Relaxed point defects in AlGaAu2O4 (P-3m1)

Each is one defect in a periodic cell, named by the atoms that it adds and removes. Nearby atoms may have rearranged, and its site needn't be the most stable one. Unless it was free, the lattice is the bulk crystal's, which may come from another functional.

One interstitial Al atom (Al13Au24Ga12O48, charge +1), loosely relaxed in r2SCAN:
97
Lattice="8.852 5.1107 0 0 10.2214 0 0 0 12.2806" pbc="T T T"
O 0.011 1.728 0.703
O 7.358 14.459 0.684
O 1.496 9.36 0.796
O 1.473 4.253 0.92
O 4.432 4.25 0.916
O 0.008 6.818 0.916
O 2.964 6.806 0.917
O 5.905 6.815 0.896
O 4.439 9.365 0.918
O 7.386 9.374 0.915
O 2.951 11.918 0.921
O 5.906 11.934 0.917
Au 7.378 4.298 2.824
Au 8.816 6.838 2.845
Au 1.599 9.297 2.905
Au 2.91 1.684 3.01
Au 1.452 4.224 3.004
Au 4.444 4.251 3.003
Au 2.965 6.779 3
Au 5.925 6.8 3.011
Au 4.457 9.373 3
Au 7.384 9.371 3.003
Au 5.923 11.971 3.002
Au 8.849 11.967 3.01
Al 8.792 5.128 4.525
O 2.904 1.684 5.107
O 1.451 4.229 5.086
O 4.44 4.256 5.09
O 2.945 6.814 5.083
O 5.924 6.798 5.141
O 4.415 9.37 5.081
O 7.379 9.36 5.091
O 5.912 11.959 5.086
O 8.842 11.967 5.113
O 1.392 9.411 5.224
O 7.535 4.358 5.517
O 8.838 6.644 5.46
Ga 4.411 2.549 6.104
Ga 2.937 5.102 6.097
Ga 1.487 7.652 6.13
Ga 4.427 7.662 6.106
Ga 2.958 10.212 6.126
Ga 5.894 10.231 6.096
Ga 8.847 10.23 6.104
Ga 1.469 2.558 6.165
Ga 5.864 5.115 6.175
Ga 7.352 7.694 6.17
Ga 7.369 12.767 6.173
O 2.948 3.408 7.11
O 5.863 3.388 7.142
Ga 8.78 5.13 7.081
O 1.476 5.946 7.106
O 4.382 5.961 7.123
O 2.957 8.51 7.113
O 5.875 8.552 7.122
O 8.846 8.55 7.139
O 4.428 11.074 7.103
O 7.366 11.063 7.115
O 7.186 6.082 7.335
O 0.05 8.375 7.292
O 1.592 11.093 7.279
Au 0.006 3.446 9.22
Au 2.962 3.425 9.226
Au 1.489 5.941 9.226
Au 4.388 5.961 9.23
Au 2.976 8.504 9.218
Au 5.881 8.551 9.229
Au 4.447 11.071 9.225
Au 7.364 11.051 9.227
Au 5.868 13.603 9.219
Au 7.274 6.027 9.339
Au 0.027 8.417 9.321
Au 1.568 11.102 9.315
O 2.947 3.408 11.344
O 0.006 3.481 11.293
O 4.419 5.95 11.335
O 1.491 5.96 11.345
O 7.34 5.991 11.324
O 0.036 8.475 11.326
O 3.003 8.489 11.316
O 5.91 8.533 11.335
O 1.527 11.069 11.326
O 4.434 11.063 11.346
O 7.375 11.077 11.341
O 5.837 13.587 11.287
Al 1.477 2.568 12.22
Al 5.888 5.099 12.217
Al 1.503 7.653 12.242
Al 7.382 7.687 12.222
Al 0.001 10.221 12.196
Al 2.975 10.206 12.242
Al 7.368 12.77 12.215
Al 0.007 5.126 12.26
Al 2.954 5.104 12.265
Al 4.447 7.656 12.26
Al 5.908 10.225 12.265
Al 4.417 12.766 12.259

One interstitial Al atom (Al13Au24Ga12O48, charge +2, atomic moments summing to 0.9 μB), loosely relaxed in r2SCAN:
97
Lattice="8.852 5.1107 0 0 10.2214 0 0 0 12.2806" pbc="T T T"
O 0.004 1.712 0.874
O 1.482 4.258 0.906
O 4.427 4.257 0.905
O 0.003 6.796 0.911
O 2.954 6.811 0.903
O 5.89 6.821 0.912
O 1.488 9.363 0.873
O 4.431 9.37 0.903
O 7.379 9.37 0.904
O 2.968 11.932 0.911
O 5.906 11.921 0.906
O 7.371 14.473 0.875
Au 7.27 4.199 2.926
Au 8.85 6.936 2.927
Au 1.587 9.306 2.928
Au 2.954 1.708 3.004
Au 1.484 4.28 3.004
Au 4.404 4.254 2.999
Au 0.001 6.807 3.004
Au 2.967 6.794 3.001
Au 5.902 6.814 3.002
Au 4.451 9.367 3.002
Au 7.372 9.388 2.999
Au 5.886 11.905 3.003
Al 0 10.219 4.665
O 2.937 1.698 5.099
O 1.469 4.255 5.096
O 4.425 4.259 5.092
O 7.359 4.253 5.07
O 2.941 6.818 5.098
O 5.903 6.81 5.094
O 8.846 6.828 5.071
O 1.486 9.36 5.077
O 4.416 9.372 5.098
O 7.374 9.366 5.093
O 5.899 11.927 5.095
O 8.847 11.935 5.098
Ga 1.481 2.564 6.114
Ga 4.426 2.557 6.11
Ga 2.947 5.111 6.108
Ga 5.881 5.116 6.111
Ga 1.474 7.651 6.116
Ga 4.418 7.668 6.111
Ga 7.359 7.676 6.111
Ga 2.96 10.225 6.117
Ga 5.897 10.22 6.108
Ga 8.848 10.216 6.111
Ga 7.37 12.762 6.114
O 1.539 0.89 7.139
O 2.961 3.413 7.124
O 5.921 3.42 7.112
O 1.47 5.946 7.129
O 4.409 5.97 7.122
O 7.3 6.004 7.134
O 2.925 8.529 7.117
O 5.884 8.524 7.122
O 8.848 8.49 7.113
O 4.436 11.082 7.129
O 7.374 11.057 7.124
O 8.848 13.55 7.137
Ga 8.839 5.113 7.773
Au -0.001 3.385 9.218
Au 2.989 3.443 9.219
Au 1.481 5.91 9.225
Au 4.372 5.978 9.222
Au 2.932 8.528 9.22
Au 5.861 8.557 9.222
Au 7.366 11.019 9.219
Au 4.478 11.091 9.225
Au 5.924 13.638 9.218
Au 7.179 6.077 9.324
Au 0.004 8.301 9.323
Au 1.661 11.174 9.322
O 0.004 3.408 11.32
O 2.96 3.409 11.32
O 1.479 5.953 11.323
O 4.424 5.963 11.325
O 2.958 8.514 11.32
O 5.9 8.52 11.325
O 4.437 11.076 11.321
O 7.38 11.065 11.32
O 5.903 13.626 11.32
O 7.369 5.968 11.383
O 0.005 8.502 11.381
O 1.492 11.078 11.381
Al 1.488 2.566 12.259
Al 0.004 5.105 12.253
Al 2.955 5.109 12.255
Al 5.891 5.111 12.259
Al 1.485 7.652 12.26
Al 4.427 7.666 12.254
Al 7.372 7.676 12.259
Al 0.004 10.22 12.259
Al 2.969 10.221 12.26
Al 5.906 10.219 12.255
Al 4.433 12.778 12.253
Al 7.375 12.762 12.259

One interstitial Au atom (Al12Au25Ga12O48, charge +1), loosely relaxed in r2SCAN:
97
Lattice="8.852 5.1107 0 0 10.2214 0 0 0 12.2806" pbc="T T T"
Al 2.95 5.105 0.014
Al 5.9 5.098 0.016
Al 4.44 7.646 0.017
Al 5.901 10.223 0.013
Al 8.844 10.24 0.017
Al 4.423 12.773 0.02
Al 7.368 12.781 0.017
O 0.017 1.685 0.773
O 1.475 9.388 0.775
O 2.98 6.773 0.941
O 7.361 9.418 0.938
O 4.431 4.243 0.976
O 1.473 4.259 0.971
O 0.001 6.828 0.968
O 5.908 6.802 0.963
O 4.434 9.365 0.966
O 2.954 11.924 0.958
O 5.895 11.939 0.976
O 7.377 14.479 0.966
Au 8.417 7.546 2.749
Au 1.926 8.679 2.763
Au 3.007 1.738 3.042
Au 4.459 4.187 3.056
Au 7.353 4.248 3.056
Au 1.498 4.26 3.071
Au 3.113 6.5 3.07
Au 5.892 6.796 3.065
Au 4.469 9.396 3.068
Au 7.226 9.704 3.072
Au 8.847 11.935 3.067
Au 5.873 12.015 3.056
Au 0.754 0.451 3.621
O 2.965 1.712 5.14
O 1.484 4.268 5.144
O 4.439 4.253 5.131
O 0.007 6.828 5.141
O 5.913 6.812 5.143
O 4.444 9.373 5.145
O 5.904 11.943 5.132
O 7.385 4.264 5.158
O 2.98 6.789 5.165
O 7.373 9.41 5.168
O 0.003 1.726 5.312
O 1.496 9.359 5.306
Ga 1.482 2.573 6.204
Ga 4.433 2.559 6.171
Ga 0.005 5.127 6.173
Ga 2.963 5.112 6.182
Ga 5.911 5.109 6.169
Ga 1.495 7.662 6.187
Ga 4.444 7.66 6.171
Ga 7.382 7.685 6.186
Ga 2.971 10.216 6.197
Ga 5.911 10.231 6.182
Ga 7.382 12.786 6.17
Ga 0.011 10.226 6.322
O 2.966 3.417 7.168
O 5.902 3.406 7.167
O 0.006 3.454 7.196
O 1.484 5.967 7.169
O 4.445 5.95 7.172
O 7.35 5.962 7.208
O 2.996 8.498 7.194
O 5.91 8.521 7.171
O 1.529 11.099 7.227
O 4.444 11.08 7.166
O 7.379 11.096 7.172
O 8.841 13.603 7.209
Au 1.505 0.868 9.272
Au 2.954 3.421 9.276
Au 1.474 5.965 9.273
Au 4.43 5.952 9.274
Au 7.363 5.957 9.278
Au 2.977 8.501 9.27
Au 5.907 8.519 9.272
Au 8.849 8.549 9.271
Au 4.44 11.074 9.274
Au 7.374 11.08 9.274
Au 5.896 13.624 9.276
Au 8.843 13.618 9.28
O 7.341 5.932 11.35
O 1.524 11.098 11.315
O 2.954 3.415 11.39
O 5.889 3.4 11.39
O 4.436 5.936 11.381
O 1.47 5.965 11.384
O 3.002 8.483 11.356
O 5.906 8.509 11.381
O 8.849 8.575 11.356
O 4.438 11.072 11.388
O 7.364 11.097 11.382
O 8.812 13.61 11.352
Al 1.478 7.671 12.244
Al 7.385 7.661 12.239
Al 0.005 10.22 12.249
Al 1.475 2.556 12.26
Al 2.956 10.218 12.258

O in place of one Ga atom (Al12Au24Ga11O49, charge -1), loosely relaxed in r2SCAN:
96
Lattice="8.852 5.1107 0 0 10.2214 0 0 0 12.2806" pbc="T T T"
Al 0.009 0.039 0.025
Al 1.492 7.689 0.04
Al 7.378 12.796 0.007
O 0.007 1.726 0.935
O 2.964 1.73 0.913
O 1.488 4.275 0.918
O 4.436 4.28 0.9
O 7.369 4.299 0.905
O 0.006 6.821 0.941
O 2.967 6.833 0.916
O 5.908 6.839 0.897
O 4.444 9.4 0.913
O 7.384 9.392 0.913
O 5.908 11.952 0.902
O 1.493 9.41 0.953
Au 2.941 1.713 3.027
Au 1.457 4.261 3.039
Au 4.396 4.261 3.021
Au 7.283 4.293 2.962
Au 2.958 6.81 3.022
Au 5.891 6.83 3.012
Au 4.434 9.388 3.034
Au 7.378 9.385 3.036
Au 5.894 11.934 3.008
Au 8.851 11.957 3.05
Au 8.845 6.828 3.054
Au 1.487 9.38 3.061
O 7.071 4.207 4.905
O 2.927 1.692 5.1
O 4.362 4.245 5.093
O 1.454 4.261 5.115
O 0.015 6.85 5.139
O 2.992 6.777 5.095
O 5.887 6.843 5.083
O 8.831 6.939 5.056
O 1.63 9.27 5.064
O 4.445 9.386 5.11
O 7.377 9.407 5.119
O 5.853 11.906 5.082
Ga 7.323 12.868 5.984
Ga 1.404 2.463 6.135
Ga 4.38 2.554 6.117
Ga -0.001 5.128 6.146
Ga 2.945 5.083 6.117
Ga 5.957 5.129 6.129
Ga 7.41 7.615 6.117
Ga 1.551 7.682 6.058
Ga 4.463 7.675 6.121
Ga 2.868 10.21 6.148
Ga 5.9 10.238 6.126
O 8.395 14.179 6.819
O 2.922 3.401 7.136
O 5.812 3.411 7.128
O 1.514 5.918 7.132
O 4.398 5.957 7.121
O 5.918 8.571 7.132
O 4.438 11.083 7.137
O 7.377 11.151 7.112
O 7.151 6.113 7.225
O 3.044 8.504 7.152
O 8.842 8.543 7.162
O 1.609 11.141 7.237
O 0.425 8.189 7.539
Au 1.48 0.86 9.233
Au 2.946 3.389 9.21
Au 1.512 5.938 9.224
Au 4.44 5.965 9.202
Au 7.374 5.98 9.212
Au 3.013 8.529 9.233
Au 8.845 8.535 9.232
Au 5.929 8.558 9.21
Au 4.433 11.09 9.212
Au 7.394 11.129 9.203
Au 5.93 13.642 9.199
Au 0.154 8.461 9.445
O 1.471 0.868 11.346
O 0.009 3.427 11.344
O 2.954 3.423 11.329
O 5.916 3.429 11.319
O 4.432 5.983 11.325
O 7.402 5.983 11.331
O 5.914 8.545 11.329
O 4.43 11.098 11.327
O 7.392 11.102 11.335
O 1.483 5.986 11.352
O 2.955 8.543 11.358
O 0.004 8.554 11.451
Al 5.911 5.139 12.241
Al 1.482 2.577 12.273
Al 4.433 2.581 12.25
Al 0.01 5.131 12.274
Al 2.959 5.131 12.262
Al 4.438 7.694 12.26
Al 7.385 7.688 12.263
Al 2.959 10.244 12.277
Al 5.912 10.242 12.256

O in place of one Ga atom (Al12Au24Ga11O49, charge -3), loosely relaxed in r2SCAN:
96
Lattice="8.852 5.1107 0 0 10.2214 0 0 0 12.2806" pbc="T T T"
Al 0.004 5.08 0
Al 2.953 5.08 0.01
Al 5.903 5.072 0.027
Al 1.479 7.636 0.001
Al 4.428 7.63 0.022
Al 5.908 10.19 0.016
Al 4.432 12.74 0.01
Al 7.38 12.745 0.008
O 8.848 6.761 0.788
O 1.478 4.225 0.914
O 4.427 4.224 0.942
O 0.005 6.784 0.921
O 2.951 6.783 0.938
O 5.91 6.782 0.943
O 1.472 9.34 0.917
O 4.429 9.337 0.936
O 7.387 9.333 0.927
O 2.951 11.893 0.907
O 5.908 11.888 0.939
O 7.397 14.448 0.934
Au 0.101 1.741 2.787
Au 0 6.805 3.036
Au 1.49 9.357 3.043
Au 2.993 11.92 3.042
Au 1.507 4.291 3.061
Au 4.437 4.251 3.067
Au 2.961 6.814 3.06
Au 5.931 6.799 3.076
Au 4.435 9.349 3.063
Au 7.387 9.332 3.072
Au 5.91 11.895 3.063
Au 7.369 14.47 3.058
O 0.369 2.168 4.664
O 4.401 4.264 5.15
O 2.931 6.825 5.14
O 1.61 9.31 5.052
O 4.441 9.363 5.148
O 3.013 11.934 5.13
O 5.907 11.882 5.141
O 8.839 11.908 5.112
O 7.168 14.35 5.052
O 1.514 4.325 5.154
O 5.839 6.818 5.152
O 7.373 9.307 5.173
O 8.515 6.337 5.548
Ga 0.005 5.106 6.128
Ga 5.964 5.095 6.145
Ga 1.411 7.765 6.136
Ga 2.878 10.223 6.132
Ga 5.907 10.211 6.145
Ga 4.444 12.77 6.15
Ga 1.503 2.504 6.201
Ga 2.947 5.137 6.157
Ga 4.392 7.664 6.155
Ga 7.414 12.84 6.152
Ga 7.331 7.577 6.3
O 0.02 3.399 7.142
O 7.382 11.046 7.146
O 2.977 3.439 7.163
O 1.463 5.976 7.156
O 4.373 5.969 7.165
O 2.946 8.519 7.172
O 5.864 8.537 7.188
O 4.46 11.06 7.155
O 1.683 11.173 7.243
O 8.836 13.508 7.209
O 5.882 13.595 7.176
O 7.076 6.008 7.36
Au 0.009 3.383 9.227
Au 2.962 3.405 9.24
Au 1.467 5.957 9.234
Au 4.403 5.957 9.249
Au 2.945 8.512 9.248
Au 7.383 11.044 9.234
Au 1.502 11.065 9.233
Au 4.438 11.055 9.236
Au 8.843 13.602 9.221
Au 7.303 5.923 9.312
Au 5.89 8.511 9.266
Au 5.897 13.594 9.256
O 0 3.395 11.335
O 0 8.481 11.345
O 1.493 11.021 11.328
O 2.962 3.38 11.357
O 1.482 5.938 11.36
O 4.426 5.93 11.38
O 7.356 5.908 11.37
O 2.96 8.48 11.367
O 5.9 8.483 11.373
O 4.439 11.036 11.365
O 7.377 11.042 11.364
O 5.901 13.591 11.382
Al 1.488 2.524 12.233
Al 0.004 10.166 12.241
Al 7.369 7.635 12.258
Al 2.955 10.186 12.279

O in place of one Ga atom (Al12Au24Ga11O49, charge -2, atomic moments summing to 1 μB), loosely relaxed in r2SCAN:
96
Lattice="8.852 5.1107 0 0 10.2214 0 0 0 12.2806" pbc="T T T"
Al 0.009 0.039 0.026
Al 1.491 7.688 0.04
Al 7.377 12.795 0.009
O 0.007 1.727 0.932
O 2.964 1.73 0.908
O 1.488 4.275 0.915
O 4.436 4.281 0.895
O 7.368 4.299 0.903
O 0.004 6.818 0.938
O 2.967 6.833 0.914
O 5.907 6.84 0.894
O 4.443 9.398 0.909
O 7.382 9.391 0.909
O 5.907 11.95 0.899
O 1.493 9.409 0.951
Au 2.942 1.712 3.026
Au 1.464 4.265 3.038
Au 4.397 4.264 3.021
Au 7.292 4.293 2.96
Au -0.001 6.841 3.049
Au 2.96 6.815 3.022
Au 5.896 6.837 3.011
Au 4.433 9.388 3.033
Au 7.382 9.388 3.035
Au 5.891 11.933 3.008
Au 8.85 6.83 3.053
Au 1.485 9.376 3.06
O 7.059 4.206 4.906
O 2.93 1.695 5.103
O 4.359 4.248 5.098
O 1.454 4.262 5.116
O 0.013 6.847 5.141
O 2.989 6.781 5.097
O 5.885 6.848 5.084
O 8.831 6.941 5.06
O 1.633 9.269 5.064
O 4.445 9.387 5.111
O 7.375 9.406 5.122
O 5.854 11.907 5.086
Ga 7.324 12.872 5.983
Ga 1.405 2.464 6.137
Ga 4.381 2.556 6.116
Ga -0.001 5.128 6.144
Ga 2.944 5.084 6.116
Ga 5.956 5.131 6.13
Ga 7.411 7.614 6.118
Ga 1.544 7.684 6.062
Ga 4.461 7.677 6.12
Ga 2.867 10.212 6.146
Ga 5.9 10.24 6.125
O 8.405 14.167 6.81
O 2.922 3.403 7.134
O 5.812 3.41 7.125
O 1.513 5.918 7.128
O 4.397 5.96 7.119
O 3.045 8.506 7.149
O 5.917 8.572 7.131
O 4.437 11.082 7.133
O 7.377 11.15 7.109
O 7.148 6.115 7.223
O 8.843 8.545 7.159
O 1.609 11.14 7.232
O 0.428 8.179 7.549
Au 1.482 0.859 9.233
Au 2.951 3.397 9.211
Au 1.512 5.938 9.222
Au 4.438 5.966 9.201
Au 7.375 5.976 9.213
Au 3.012 8.525 9.232
Au 5.928 8.55 9.21
Au 8.85 8.537 9.234
Au 4.436 11.088 9.212
Au 7.393 11.122 9.201
Au 5.928 13.641 9.198
Au 0.142 8.466 9.453
O 0.011 3.427 11.348
O 2.955 3.425 11.332
O 5.916 3.428 11.324
O 4.433 5.985 11.327
O 7.403 5.983 11.334
O 5.913 8.544 11.33
O 4.43 11.096 11.331
O 7.391 11.101 11.338
O 1.472 0.868 11.35
O 1.484 5.987 11.356
O 2.955 8.542 11.36
O 0.003 8.552 11.458
Al 5.911 5.139 12.241
Al 1.483 2.576 12.272
Al 4.433 2.581 12.251
Al 0.009 5.13 12.274
Al 2.959 5.131 12.261
Al 4.437 7.693 12.259
Al 7.386 7.688 12.263
Al 2.958 10.244 12.277
Al 5.912 10.242 12.256

O in place of one Al atom (Al11Au24Ga12O49, charge -1), loosely relaxed in r2SCAN:
96
Lattice="8.852 5.1107 0 0 10.2214 0 0 0 12.2806" pbc="T T T"
Al 1.449 2.566 0.022
Al 4.398 2.575 0.01
Al 2.964 5.133 0.019
Al 5.961 5.132 0.011
Al 7.408 7.639 0.009
Al 4.442 7.683 0.011
Al 5.883 10.229 0.015
Al 8.847 10.242 0.01
Al 1.51 7.69 0.053
Al 7.311 12.8 0.084
O 1.487 4.323 0.942
O 4.41 4.273 0.95
O 4.439 9.38 0.943
O 7.365 9.426 0.938
O 2.957 1.735 0.98
O 0.007 1.98 0.997
O 7.179 4.146 0.99
O 2.978 6.808 0.953
O 5.897 6.843 0.974
O 1.669 9.253 1.014
O 5.861 11.908 0.956
O 8.844 11.952 0.953
Au 0 1.734 3.004
Au 2.929 1.7 3.047
Au 1.48 4.278 3.032
Au 4.425 4.253 3.036
Au 7.361 4.252 3.004
Au 2.965 6.81 3.043
Au 5.909 6.817 3.048
Au 1.513 9.345 3.014
Au 4.42 9.362 3.028
Au 7.383 9.386 3.028
Au 5.871 11.909 3.043
Au 8.847 11.931 3.031
O 1.473 4.244 5.145
O 4.425 4.241 5.149
O 2.953 6.797 5.148
O 8.844 6.801 5.123
O 1.469 9.358 5.118
O 4.417 9.353 5.144
O 7.371 9.352 5.143
O 2.945 11.909 5.145
O 5.885 11.907 5.142
O 8.846 11.9 5.127
O 7.37 14.475 5.116
O 5.899 6.799 5.151
Ga 1.474 7.649 6.127
Ga 7.367 12.762 6.117
Ga 8.845 15.325 6.118
Ga 1.467 2.536 6.151
Ga 2.949 5.091 6.162
Ga 5.903 5.096 6.155
Ga 4.424 7.649 6.165
Ga 7.376 7.646 6.154
Ga 2.938 10.205 6.156
Ga 5.894 10.2 6.157
Ga 8.848 10.203 6.152
Ga 4.417 12.762 6.164
O 8.844 13.616 7.109
O 2.946 3.388 7.17
O 4.427 5.946 7.173
O 7.388 5.937 7.174
O 1.469 5.953 7.161
O 2.935 8.505 7.165
O 5.9 8.502 7.171
O 8.85 8.502 7.165
O 1.454 11.047 7.155
O 4.416 11.055 7.172
O 7.369 11.061 7.157
O 5.907 13.609 7.162
Au 8.794 13.46 9.161
Au 1.499 0.898 9.257
Au 0.006 3.413 9.262
Au 2.964 3.424 9.286
Au 5.898 3.408 9.264
Au 1.493 5.945 9.276
Au 4.425 5.969 9.286
Au 7.352 5.985 9.284
Au 2.937 8.52 9.263
Au 5.898 8.525 9.284
Au 7.341 11.033 9.27
Au 4.424 11.078 9.283
O 1.778 1.118 11.249
O 0.441 9.59 11.196
O 8.795 13.278 11.221
O 5.873 3.404 11.338
O 7.105 6.143 11.268
O 2.972 8.509 11.337
O 8.848 8.577 11.33
O 2.977 3.481 11.374
O 1.486 5.972 11.372
O 4.394 5.987 11.374
O 5.882 8.571 11.369
O 4.451 11.093 11.366
O 7.354 11.086 11.369
Al 2.863 10.247 12.267

O in place of one Al atom (Al11Au24Ga12O49, charge -3), loosely relaxed in r2SCAN:
96
Lattice="8.852 5.1107 0 0 10.2214 0 0 0 12.2806" pbc="T T T"
Al 1.443 2.504 0.002
Al 0.002 5.124 0.012
Al 2.928 5.114 0.019
Al 1.443 7.711 0.012
Al 4.401 7.68 0.027
Al 2.897 10.227 0.013
Al 5.888 10.24 0.019
Al 4.414 12.767 0.012
Al 7.404 12.828 0.004
Al 5.859 5.073 0.138
Al 7.386 7.72 0.137
O 1.479 4.288 0.943
O 2.936 6.798 0.942
O 4.433 9.389 0.942
O 5.877 11.907 0.943
O 2.968 1.721 0.974
O 0.002 1.966 1.015
O 4.367 4.251 0.966
O 5.798 6.872 1.039
O 1.668 9.259 0.979
O 7.353 9.422 0.968
O 8.846 11.901 0.973
O 7.149 14.346 1.017
Au 0.009 1.723 3.011
Au 1.48 4.266 3.034
Au 0.003 6.805 3.047
Au 2.944 6.812 3.036
Au 1.489 9.363 2.989
Au 4.426 9.375 3.036
Au 2.959 11.927 3.047
Au 5.898 11.917 3.033
Au 7.366 14.464 3.012
Au 4.411 4.251 3.052
Au 5.869 6.83 3.074
Au 7.378 9.385 3.053
O 0.036 1.701 5.104
O 5.891 6.82 5.132
O 1.497 9.357 5.109
O 7.396 14.45 5.104
O 4.429 4.244 5.154
O 1.496 4.254 5.155
O 0.018 6.793 5.154
O 2.966 6.803 5.157
O 4.444 9.362 5.157
O 7.391 9.374 5.153
O 2.978 11.92 5.154
O 5.917 11.91 5.156
Ga 5.905 5.09 6.103
Ga 1.491 7.66 6.145
Ga 7.397 7.673 6.104
Ga 0.025 10.206 6.08
Ga 2.965 10.211 6.145
Ga 1.495 2.542 6.152
Ga 0.025 5.099 6.171
Ga 2.967 5.103 6.173
Ga 4.442 7.657 6.174
Ga 5.918 10.211 6.173
Ga 4.449 12.762 6.171
Ga 7.398 12.766 6.153
O 7.371 5.964 6.998
O 0.017 3.385 7.148
O 0.026 8.52 7.135
O 1.487 11.051 7.133
O 5.929 13.625 7.148
O 2.972 3.395 7.168
O 4.457 5.949 7.167
O 1.498 5.954 7.17
O 2.965 8.51 7.158
O 5.93 8.498 7.167
O 4.445 11.058 7.169
O 7.398 11.061 7.169
Au 7.598 5.842 8.984
Au 2.974 3.421 9.286
Au 5.916 3.421 9.279
Au 1.5 5.93 9.284
Au 4.488 5.955 9.303
Au 0.045 8.402 9.257
Au 2.979 8.501 9.264
Au 5.943 8.465 9.303
Au 8.846 8.5 9.28
Au 7.379 11.045 9.288
Au 1.594 11.091 9.256
Au 4.473 11.062 9.284
O 8.101 5.573 10.847
O 0.013 8.175 11.271
O 2.973 8.506 11.338
O 1.783 11.233 11.269
O 2.971 3.445 11.378
O 5.869 3.411 11.365
O 1.491 5.92 11.369
O 4.389 5.967 11.401
O 5.879 8.548 11.401
O 8.833 8.545 11.365
O 7.355 11.037 11.38
O 4.473 11.081 11.369
O 6.991 6.184 11.54

O in place of one Al atom (Al11Au24Ga12O49, charge -2, atomic moments summing to 1 μB), loosely relaxed in r2SCAN:
96
Lattice="8.852 5.1107 0 0 10.2214 0 0 0 12.2806" pbc="T T T"
Al 1.449 2.563 0.021
Al 4.4 2.574 0.011
Al 2.963 5.13 0.019
Al 5.959 5.133 0.009
Al 7.407 7.634 0.006
Al 4.443 7.682 0.012
Al 5.886 10.228 0.016
Al 8.847 10.239 0.012
Al 1.514 7.684 0.059
Al 7.308 12.798 0.09
O 1.485 4.318 0.939
O 4.407 4.273 0.947
O 4.442 9.378 0.94
O 7.364 9.421 0.937
O 2.958 1.736 0.975
O 0.006 1.969 0.99
O 7.177 4.147 0.988
O 2.98 6.803 0.953
O 5.891 6.843 0.973
O 1.678 9.251 1.007
O 5.859 11.905 0.955
O 8.843 11.945 0.953
Au 0.001 1.725 2.999
Au 2.94 1.708 3.048
Au 1.476 4.274 3.032
Au 4.424 4.258 3.035
Au 7.366 4.258 3.003
Au 2.962 6.806 3.044
Au 5.907 6.817 3.048
Au 1.501 9.358 3.014
Au 4.426 9.366 3.029
Au 7.378 9.38 3.027
Au 5.881 11.916 3.045
Au 8.848 11.928 3.035
O 1.472 4.245 5.148
O 8.845 6.802 5.12
O 1.47 9.361 5.121
O 4.418 9.353 5.149
O 7.368 9.354 5.144
O 5.885 11.906 5.148
O 8.845 11.901 5.133
O 7.369 14.474 5.115
O 4.421 4.243 5.151
O 2.952 6.797 5.15
O 5.896 6.801 5.153
O 2.945 11.91 5.152
Ga 1.466 2.537 6.149
Ga 8.844 5.105 6.112
Ga 1.474 7.651 6.125
Ga 7.365 12.763 6.117
Ga 2.947 5.092 6.162
Ga 5.902 5.096 6.153
Ga 7.375 7.646 6.151
Ga 4.423 7.65 6.165
Ga 2.939 10.206 6.155
Ga 5.894 10.201 6.159
Ga 8.847 10.204 6.153
Ga 4.417 12.762 6.164
O 8.844 13.619 7.101
O 2.943 3.39 7.168
O 4.425 5.946 7.169
O 7.388 5.937 7.161
O 1.469 5.954 7.158
O 2.935 8.504 7.161
O 5.9 8.501 7.169
O 8.848 8.5 7.158
O 1.452 11.048 7.152
O 4.417 11.055 7.169
O 7.371 11.062 7.156
O 5.905 13.612 7.155
Au 8.798 13.494 9.158
Au 1.5 0.897 9.254
Au 2.957 3.421 9.285
Au 5.889 3.406 9.263
Au 1.487 5.946 9.277
Au 4.421 5.964 9.285
Au 7.352 5.978 9.273
Au 2.94 8.519 9.262
Au 5.898 8.526 9.283
Au 8.85 8.527 9.259
Au 7.348 11.038 9.274
Au 4.427 11.072 9.283
O 0.436 9.595 11.216
O 8.8 13.281 11.239
O 1.781 1.112 11.251
O 5.873 3.402 11.344
O 7.106 6.139 11.269
O 2.975 8.507 11.341
O 8.849 8.577 11.333
O 2.976 3.48 11.374
O 1.486 5.971 11.376
O 4.393 5.986 11.375
O 5.884 8.57 11.37
O 4.456 11.092 11.369
O 7.36 11.087 11.375
Al 2.873 10.246 12.27
